Relaxed structures from a DFT study of a neutral Si atom on Ga's site in clean GaAs(111)A-2×2

They can include metastable forms and reference structures, such as a clean host or a free molecule. Learned potentials proposed many of the starting structures, and made any amorphous part.

A slab (As60Ga56H9Si, net moment 1 μB), relaxed in r2SCAN+rVV10 with the first 33 atoms held:
126
Lattice="13.834 0 0 6.917 11.9806 0 0 0 27.5" pbc="T T F"
H 11.528 0 6
H 1.153 1.997 6
H 8.07 1.997 6
H 4.611 3.994 6
H 8.07 5.99 6
H 14.987 5.99 6
H 11.528 7.987 6
H 8.07 9.984 6
H 14.987 9.984 6
As 4.611 0 7.53
As 11.528 0 7.53
As 1.153 1.997 7.53
As 8.07 1.997 7.53
As 4.611 3.994 7.53
As 11.528 3.994 7.53
As 8.07 5.99 7.53
As 14.987 5.99 7.53
As 4.611 7.987 7.53
As 11.528 7.987 7.53
As 8.07 9.984 7.53
As 14.987 9.984 7.53
Ga 0 0 8.345
Ga 6.917 0 8.345
Ga 3.458 1.997 8.345
Ga 10.375 1.997 8.345
Ga 6.917 3.994 8.345
Ga 13.834 3.994 8.345
Ga 3.459 5.99 8.345
Ga 10.376 5.99 8.345
Ga 6.917 7.987 8.345
Ga 13.834 7.987 8.345
Ga 10.376 9.984 8.345
Ga 17.293 9.984 8.345
As 6.968 0.001 10.791
As 13.833 0.001 10.774
As 3.434 2.041 10.791
As 10.35 1.954 10.793
As 6.918 3.994 10.774
As 13.883 3.994 10.791
As 3.433 5.947 10.792
As 10.35 6.033 10.793
As 6.968 7.987 10.791
As 13.833 7.987 10.774
As 10.35 9.94 10.792
As 17.267 10.028 10.792
Ga 2.328 0 11.57
Ga 5.754 1.978 11.571
Ga 12.669 2.017 11.574
Ga 9.245 3.993 11.575
Ga 5.754 6.009 11.571
Ga 12.67 5.971 11.574
Ga 16.162 7.987 11.57
Ga 5.754 9.964 11.569
Ga 12.671 10.004 11.568
Ga 9.223 0 11.702
Ga 16.138 3.993 11.699
Ga 9.223 7.986 11.702
As 2.307 0.001 14.025
As 5.764 1.997 14.027
As 12.679 1.998 14.031
As 9.224 3.994 14.032
As 5.764 5.991 14.027
As 12.679 5.989 14.031
As 16.141 7.987 14.025
As 5.764 9.982 14.023
As 12.681 9.986 14.023
As 9.222 0.001 14.117
As 16.137 3.994 14.112
As 9.222 7.987 14.117
Ga 4.612 0 14.862
Ga 1.146 1.984 14.864
Ga 8.062 2.008 14.87
Ga 4.621 3.993 14.859
Ga 11.528 3.993 14.874
Ga 8.063 5.979 14.87
Ga 14.98 6.002 14.864
Ga 4.612 7.986 14.862
Ga 11.543 7.991 14.864
Ga 8.063 9.997 14.862
Ga 14.98 9.971 14.862
Ga 18.46 11.977 14.864
As 4.611 0.002 17.314
As 1.154 1.995 17.306
As 8.069 1.996 17.314
As 4.606 3.993 17.298
As 11.527 3.994 17.329
As 8.068 5.992 17.313
As 14.988 5.992 17.306
As 4.611 7.985 17.314
As 11.527 7.992 17.303
As 8.071 9.988 17.304
As 14.988 9.979 17.304
As 18.443 11.976 17.303
Ga 13.829 0 18.104
Ga 6.914 3.993 18.115
Ga 13.829 7.986 18.104
Ga 3.456 2.006 18.16
Ga 10.367 1.989 18.183
Ga 13.845 3.993 18.16
Ga 3.456 5.98 18.16
Ga 10.367 5.997 18.182
Ga 6.927 7.992 18.159
Ga 10.373 9.979 18.159
Ga 17.29 9.989 18.159
Ga 13.844 11.976 18.159
Si 9.342 3.994 20.361
As 13.816 0.014 20.605
As 6.947 3.995 20.626
As 14.127 3.995 20.647
As 7.221 8.01 20.649
As 13.817 7.976 20.604
As 10.226 9.738 20.649
As 17.145 10.229 20.649
As 14.137 11.96 20.65
Ga 2.479 0.007 20.701
Ga 5.699 1.818 20.716
As 10.204 1.831 20.686
As 3.339 2.248 20.651
Ga 12.582 2.17 20.72
As 3.338 5.739 20.651
Ga 12.584 5.818 20.719
Ga 5.699 6.169 20.716
As 10.206 6.157 20.686
Ga 16.313 7.979 20.701
Ga 19.506 9.832 20.706
Ga 12.587 10.135 20.705

A slab (As60Ga56H9Si), relaxed in r2SCAN+rVV10 with the first 33 atoms held:
126
Lattice="13.834 0 0 6.917 11.9806 0 0 0 27.5" pbc="T T F"
H 11.528 0 6
H 1.153 1.997 6
H 8.07 1.997 6
H 4.611 3.994 6
H 8.07 5.99 6
H 14.987 5.99 6
H 11.528 7.987 6
H 8.07 9.984 6
H 14.987 9.984 6
As 4.611 0 7.53
As 11.528 0 7.53
As 1.153 1.997 7.53
As 8.07 1.997 7.53
As 4.611 3.994 7.53
As 11.528 3.994 7.53
As 8.07 5.99 7.53
As 14.987 5.99 7.53
As 4.611 7.987 7.53
As 11.528 7.987 7.53
As 8.07 9.984 7.53
As 14.987 9.984 7.53
Ga 0 0 8.345
Ga 6.917 0 8.345
Ga 3.458 1.997 8.345
Ga 10.375 1.997 8.345
Ga 6.917 3.994 8.345
Ga 13.834 3.994 8.345
Ga 3.459 5.99 8.345
Ga 10.376 5.99 8.345
Ga 6.917 7.987 8.345
Ga 13.834 7.987 8.345
Ga 10.376 9.984 8.345
Ga 17.293 9.984 8.345
As 0.003 0 10.775
As 3.436 2.042 10.794
As 10.351 1.954 10.791
As 6.914 3.997 10.774
As 13.887 3.995 10.791
As 3.433 5.947 10.792
As 10.349 6.039 10.791
As 6.966 7.99 10.793
As 13.832 7.986 10.776
As 10.351 9.941 10.792
As 17.266 10.026 10.792
As 13.882 11.979 10.791
Ga 2.332 0.001 11.573
Ga 5.757 1.978 11.574
Ga 12.673 2.016 11.563
Ga 9.244 3.997 11.559
Ga 5.752 6.013 11.575
Ga 12.669 5.968 11.572
Ga 16.16 7.985 11.574
Ga 12.669 10.001 11.576
Ga 19.585 9.967 11.574
Ga 9.221 -0.001 11.694
Ga 2.307 3.994 11.703
Ga 9.22 7.99 11.703
As 2.314 0.003 14.03
As 5.766 1.999 14.033
As 12.69 1.999 14.02
As 9.219 4.006 14.015
As 5.76 5.998 14.032
As 12.679 5.991 14.031
As 16.137 7.985 14.03
As 12.678 9.983 14.033
As 19.597 9.987 14.034
As 2.309 3.996 14.117
As 9.22 7.994 14.118
As 16.136 11.976 14.109
Ga 11.538 0.01 14.845
Ga 8.075 2.014 14.84
Ga 11.522 3.988 14.838
Ga 4.619 0.002 14.876
Ga 1.156 1.986 14.869
Ga 4.627 3.997 14.873
Ga 8.059 5.989 14.869
Ga 14.978 5.999 14.874
Ga 11.537 7.985 14.875
Ga 18.439 7.994 14.875
Ga 8.064 10.004 14.871
Ga 14.977 9.967 14.87
As 4.637 0.007 17.329
As 11.508 0.026 17.303
As 1.171 1.988 17.31
As 8.099 2.013 17.303
As 4.619 3.987 17.311
As 11.506 3.975 17.312
As 8.065 6.001 17.31
As 14.966 5.98 17.316
As 11.517 7.962 17.314
As 18.433 8.006 17.327
As 8.065 10.001 17.312
As 14.986 9.969 17.31
Ga 0.004 0.007 18.132
Si 10.369 2.004 18.065
Ga 6.921 4.008 18.134
Ga 13.822 7.972 18.128
Ga 3.471 1.995 18.195
Ga 13.851 3.967 18.191
Ga 10.347 5.988 18.215
Ga 17.28 5.981 18.17
Ga 6.918 8 18.175
Ga 10.376 9.975 18.169
Ga 17.27 9.989 18.208
Ga 13.868 11.967 18.192
As 10.245 1.774 20.42
Ga 12.634 2.141 20.635
As 6.902 4.002 20.618
Ga 9.364 4.027 20.561
As 13.832 7.997 20.617
As 6.923 11.975 20.617
Ga 2.496 0.009 20.674
As 7.202 0.012 20.669
Ga 5.667 1.849 20.691
As 3.312 2.255 20.674
As 14.114 4.012 20.673
As 17.146 5.752 20.653
Ga 12.587 5.858 20.682
Ga 5.668 6.164 20.71
As 10.227 6.245 20.693
As 7.199 8.004 20.657
Ga 16.312 7.994 20.671
As 10.234 9.744 20.651
Ga 19.495 9.835 20.685
Ga 12.592 10.144 20.715
As 17.139 10.242 20.681

A slab (As60Ga56H9Si), relaxed in r2SCAN+rVV10 with the first 33 atoms held:
126
Lattice="13.834 0 0 6.917 11.9806 0 0 0 27.5" pbc="T T F"
H 11.528 0 6
H 1.153 1.997 6
H 8.07 1.997 6
H 4.611 3.994 6
H 8.07 5.99 6
H 14.987 5.99 6
H 11.528 7.987 6
H 8.07 9.984 6
H 14.987 9.984 6
As 4.611 0 7.53
As 11.528 0 7.53
As 1.153 1.997 7.53
As 8.07 1.997 7.53
As 4.611 3.994 7.53
As 11.528 3.994 7.53
As 8.07 5.99 7.53
As 14.987 5.99 7.53
As 4.611 7.987 7.53
As 11.528 7.987 7.53
As 8.07 9.984 7.53
As 14.987 9.984 7.53
Ga 0 0 8.345
Ga 6.917 0 8.345
Ga 3.458 1.997 8.345
Ga 10.375 1.997 8.345
Ga 6.917 3.994 8.345
Ga 13.834 3.994 8.345
Ga 3.459 5.99 8.345
Ga 10.376 5.99 8.345
Ga 6.917 7.987 8.345
Ga 13.834 7.987 8.345
Ga 10.376 9.984 8.345
Ga 17.293 9.984 8.345
As 13.833 0.002 10.774
As 3.43 2.039 10.791
As 10.353 1.951 10.791
As 6.916 3.995 10.773
As 13.888 3.993 10.794
As 17.264 5.948 10.79
As 10.353 6.036 10.791
As 6.968 7.991 10.79
As 13.833 7.989 10.774
As 10.349 9.937 10.794
As 17.265 10.031 10.794
As 13.885 11.977 10.791
Ga 5.752 1.974 11.558
Ga 12.673 2.017 11.577
Ga 9.249 3.993 11.558
Ga 5.751 6.014 11.56
Ga 12.673 5.971 11.572
Ga 16.16 7.99 11.572
Ga 12.668 10.001 11.576
Ga 19.586 9.967 11.572
Ga 9.244 11.977 11.572
Ga 9.221 0.004 11.708
Ga 2.31 3.994 11.707
Ga 9.22 7.984 11.707
As 5.757 1.989 14.012
As 12.685 1.999 14.034
As 9.234 3.996 14.012
As 5.756 6.004 14.016
As 12.684 5.992 14.028
As 16.136 7.993 14.027
As 12.677 9.982 14.034
As 19.595 9.99 14.027
As 9.219 11.979 14.028
As 9.22 0.005 14.127
As 2.31 3.995 14.125
As 9.219 7.984 14.125
Ga 8.054 2.024 14.835
Ga 4.64 3.995 14.838
Ga 8.054 5.966 14.839
Ga 11.542 0.004 14.877
Ga 1.151 1.984 14.877
Ga 11.535 3.998 14.868
Ga 14.983 6.006 14.872
Ga 11.54 7.982 14.877
Ga 18.438 8 14.866
Ga 8.058 9.994 14.872
Ga 14.976 9.974 14.877
Ga 11.521 11.977 14.868
As 11.52 0.003 17.316
As 1.179 2 17.317
As 8.049 2.033 17.299
As 4.66 3.991 17.299
As 11.54 4 17.32
As 8.048 5.947 17.299
As 14.997 5.989 17.314
As 11.512 7.966 17.317
As 18.432 8.01 17.318
As 8.066 9.975 17.314
As 14.988 9.992 17.316
As 11.517 11.974 17.32
Si 6.925 3.98 18.055
Ga 13.833 7.98 18.124
Ga 6.924 11.978 18.124
Ga 6.905 0.003 18.175
Ga 3.48 1.985 18.208
Ga 10.378 2.009 18.174
Ga 13.856 3.993 18.181
Ga 3.467 6.004 18.174
Ga 10.375 5.966 18.208
Ga 6.901 7.986 18.174
Ga 10.365 9.964 18.181
Ga 17.284 9.999 18.209
As 6.913 4 20.416
As 7.198 0.013 20.648
As 13.829 0.008 20.61
Ga 5.647 1.825 20.62
As 10.223 1.76 20.648
Ga 9.43 4.009 20.62
As 17.141 5.752 20.649
Ga 5.652 6.185 20.646
As 7.199 7.999 20.649
As 13.83 7.995 20.61
Ga 2.472 0.014 20.682
Ga 12.589 2.155 20.711
As 3.305 2.261 20.681
As 14.107 4.005 20.663
Ga 12.587 5.853 20.681
As 10.223 6.255 20.681
Ga 16.305 8.001 20.683
As 10.229 9.753 20.663
Ga 19.503 9.848 20.682
Ga 12.59 10.142 20.71
As 17.144 10.241 20.69

A slab (As60Ga56H9Si), relaxed in r2SCAN+rVV10 with the first 33 atoms held:
126
Lattice="13.834 0 0 6.917 11.9806 0 0 0 27.5" pbc="T T F"
H 11.528 0 6
H 1.153 1.997 6
H 8.07 1.997 6
H 4.611 3.994 6
H 8.07 5.99 6
H 14.987 5.99 6
H 11.528 7.987 6
H 8.07 9.984 6
H 14.987 9.984 6
As 4.611 0 7.53
As 11.528 0 7.53
As 1.153 1.997 7.53
As 8.07 1.997 7.53
As 4.611 3.994 7.53
As 11.528 3.994 7.53
As 8.07 5.99 7.53
As 14.987 5.99 7.53
As 4.611 7.987 7.53
As 11.528 7.987 7.53
As 8.07 9.984 7.53
As 14.987 9.984 7.53
Ga 0 0 8.345
Ga 6.917 0 8.345
Ga 3.458 1.997 8.345
Ga 10.375 1.997 8.345
Ga 6.917 3.994 8.345
Ga 13.834 3.994 8.345
Ga 3.459 5.99 8.345
Ga 10.376 5.99 8.345
Ga 6.917 7.987 8.345
Ga 13.834 7.987 8.345
Ga 10.376 9.984 8.345
Ga 17.293 9.984 8.345
As 0.006 0 10.773
As 3.442 2.044 10.802
As 10.362 1.952 10.788
As 6.912 4.002 10.772
As 13.889 3.993 10.789
As 10.343 6.028 10.802
As 17.265 5.951 10.79
As 6.964 7.991 10.79
As 13.831 7.982 10.773
As 10.349 9.936 10.789
As 17.262 10.037 10.801
As 13.879 11.97 10.788
Ga 5.773 1.976 11.559
Ga 12.683 2.014 11.573
Ga 9.236 3.975 11.56
Ga 5.748 6.019 11.573
Ga 12.668 5.965 11.575
Ga 16.158 7.991 11.575
Ga 12.665 9.991 11.573
Ga 19.586 9.969 11.575
Ga 9.252 11.979 11.575
Ga 9.212 0.018 11.69
Ga 2.309 3.998 11.704
Ga 9.217 7.986 11.704
As 2.32 0.005 14.026
As 5.812 1.998 14.045
As 12.696 2 14.026
As 9.198 3.953 14.046
As 5.755 6.007 14.025
As 12.669 5.98 14.026
As 16.135 8.005 14.027
As 12.671 9.973 14.026
As 19.585 9.997 14.027
As 9.196 0.047 14.128
As 2.318 3.995 14.114
As 9.216 7.977 14.114
Ga 11.555 0.022 14.891
Ga 1.162 1.987 14.885
Si 8.062 2.011 14.868
Ga 4.633 4.017 14.892
Ga 11.544 3.976 14.894
Ga 8.038 5.983 14.891
Ga 14.978 6.006 14.884
Ga 11.533 7.974 14.885
Ga 18.437 8.002 14.886
Ga 8.061 10 14.884
Ga 14.954 9.972 14.891
Ga 11.536 11.959 14.894
As 8.062 2.011 17.247
As 1.159 1.998 17.316
As 4.594 3.991 17.314
As 11.538 4.003 17.329
As 8.081 6.004 17.314
As 14.979 6.003 17.319
As 4.612 7.987 17.329
As 11.524 7.982 17.316
As 8.063 9.997 17.319
As 14.998 9.975 17.314
As 11.515 11.977 17.329
As 18.447 11.966 17.314
Ga 0.005 0.004 18.132
Ga 10.391 1.992 18.138
Ga 6.902 4.019 18.086
Ga 13.828 7.985 18.132
Ga 13.83 11.965 18.138
Ga 3.453 1.996 18.197
Ga 13.853 3.997 18.185
Ga 10.379 5.995 18.197
Ga 17.28 5.99 18.18
Ga 6.923 7.997 18.181
Ga 10.363 9.968 18.184
Ga 17.295 9.979 18.198
As 7.209 0.023 20.604
As 13.827 0.011 20.615
As 10.211 1.757 20.604
Ga 5.671 1.856 20.643
As 6.914 4 20.561
Ga 9.393 4.005 20.645
As 13.829 8 20.614
Ga 2.475 0.012 20.674
Ga 12.58 2.155 20.704
As 3.313 2.254 20.671
As 14.108 4.001 20.661
As 17.144 5.752 20.655
Ga 12.588 5.85 20.672
Ga 5.671 6.154 20.703
As 10.227 6.246 20.671
As 7.199 7.998 20.656
Ga 16.311 7.997 20.676
As 10.234 9.751 20.661
Ga 19.505 9.842 20.673
Ga 12.597 10.151 20.703
As 17.145 10.241 20.671

A slab (As60Ga56H9Si), relaxed in r2SCAN+rVV10 with the first 33 atoms held:
126
Lattice="13.834 0 0 6.917 11.9806 0 0 0 27.5" pbc="T T F"
H 11.528 0 6
H 1.153 1.997 6
H 8.07 1.997 6
H 4.611 3.994 6
H 8.07 5.99 6
H 14.987 5.99 6
H 11.528 7.987 6
H 8.07 9.984 6
H 14.987 9.984 6
As 4.611 0 7.53
As 11.528 0 7.53
As 1.153 1.997 7.53
As 8.07 1.997 7.53
As 4.611 3.994 7.53
As 11.528 3.994 7.53
As 8.07 5.99 7.53
As 14.987 5.99 7.53
As 4.611 7.987 7.53
As 11.528 7.987 7.53
As 8.07 9.984 7.53
As 14.987 9.984 7.53
Ga 0 0 8.345
Ga 6.917 0 8.345
Ga 3.458 1.997 8.345
Ga 10.375 1.997 8.345
Ga 6.917 3.994 8.345
Ga 13.834 3.994 8.345
Ga 3.459 5.99 8.345
Ga 10.376 5.99 8.345
Ga 6.917 7.987 8.345
Ga 13.834 7.987 8.345
Ga 10.376 9.984 8.345
Ga 17.293 9.984 8.345
As 13.829 0.009 10.784
As 10.346 1.943 10.789
As 3.437 2.043 10.79
As 6.925 3.995 10.784
As 13.895 3.993 10.789
As 3.439 5.947 10.789
As 10.343 6.046 10.79
As 6.964 7.991 10.789
As 13.829 7.981 10.784
As 10.348 9.945 10.789
As 17.263 10.025 10.79
As 13.881 11.976 10.789
Ga 2.328 0.006 11.574
Ga 5.758 1.975 11.574
Ga 12.66 2.034 11.561
Ga 9.266 3.994 11.557
Ga 5.758 6.012 11.577
Ga 12.659 5.953 11.557
Ga 16.162 7.982 11.574
Ga 12.666 10 11.577
Ga 19.582 9.968 11.574
Ga 2.318 3.995 11.701
Ga 9.215 7.999 11.701
Ga 16.133 11.971 11.701
As 2.295 0.015 14.026
As 5.776 2.002 14.025
As 12.654 2.044 14.05
As 9.271 3.997 14.045
As 12.653 5.95 14.045
As 5.777 5.991 14.03
As 16.129 7.98 14.025
As 12.674 9.973 14.03
As 19.59 10.001 14.026
As 2.319 3.997 14.111
As 9.212 8.005 14.111
As 16.129 11.971 14.111
Ga 4.609 0.004 14.885
Ga 1.162 2.007 14.894
Ga 8.069 1.989 14.892
Ga 4.637 3.994 14.886
Si 11.525 3.999 14.864
Ga 8.072 6.004 14.893
Ga 14.994 5.987 14.892
Ga 11.515 7.992 14.893
Ga 18.443 7.991 14.885
Ga 8.053 10.012 14.884
Ga 14.973 9.962 14.886
Ga 18.431 11.978 14.894
As 4.609 0.003 17.33
As 1.169 1.984 17.316
As 8.051 2.002 17.317
As 4.608 3.987 17.316
As 11.526 3.998 17.251
As 8.062 5.992 17.315
As 14.992 6.01 17.317
As 11.531 7.995 17.315
As 18.443 7.99 17.331
As 8.066 9.991 17.318
As 14.994 9.984 17.316
As 18.448 11.96 17.316
Ga 10.356 1.967 18.128
Ga 6.911 3.992 18.13
Ga 13.869 3.995 18.128
Ga 13.838 7.992 18.13
Ga 6.921 11.973 18.131
Ga 3.468 1.996 18.207
Ga 3.46 5.982 18.18
Ga 10.362 6.013 18.154
Ga 6.922 7.997 18.18
Ga 10.364 9.984 18.18
Ga 17.288 9.976 18.207
Ga 13.84 11.975 18.18
As 13.826 0.013 20.611
As 10.227 1.776 20.6
As 6.905 4.01 20.61
Ga 9.379 4.012 20.641
As 14.099 4.011 20.6
Ga 12.587 5.863 20.638
As 10.228 6.245 20.624
As 13.826 8.005 20.61
Ga 2.474 0.02 20.677
As 7.194 0.016 20.655
Ga 5.665 1.859 20.675
Ga 12.588 2.158 20.676
As 3.307 2.262 20.68
As 17.139 5.759 20.656
Ga 5.666 6.163 20.713
As 7.194 8.006 20.656
Ga 16.307 8.004 20.678
As 10.22 9.754 20.656
Ga 19.497 9.848 20.675
Ga 12.581 10.155 20.712
As 17.139 10.247 20.68
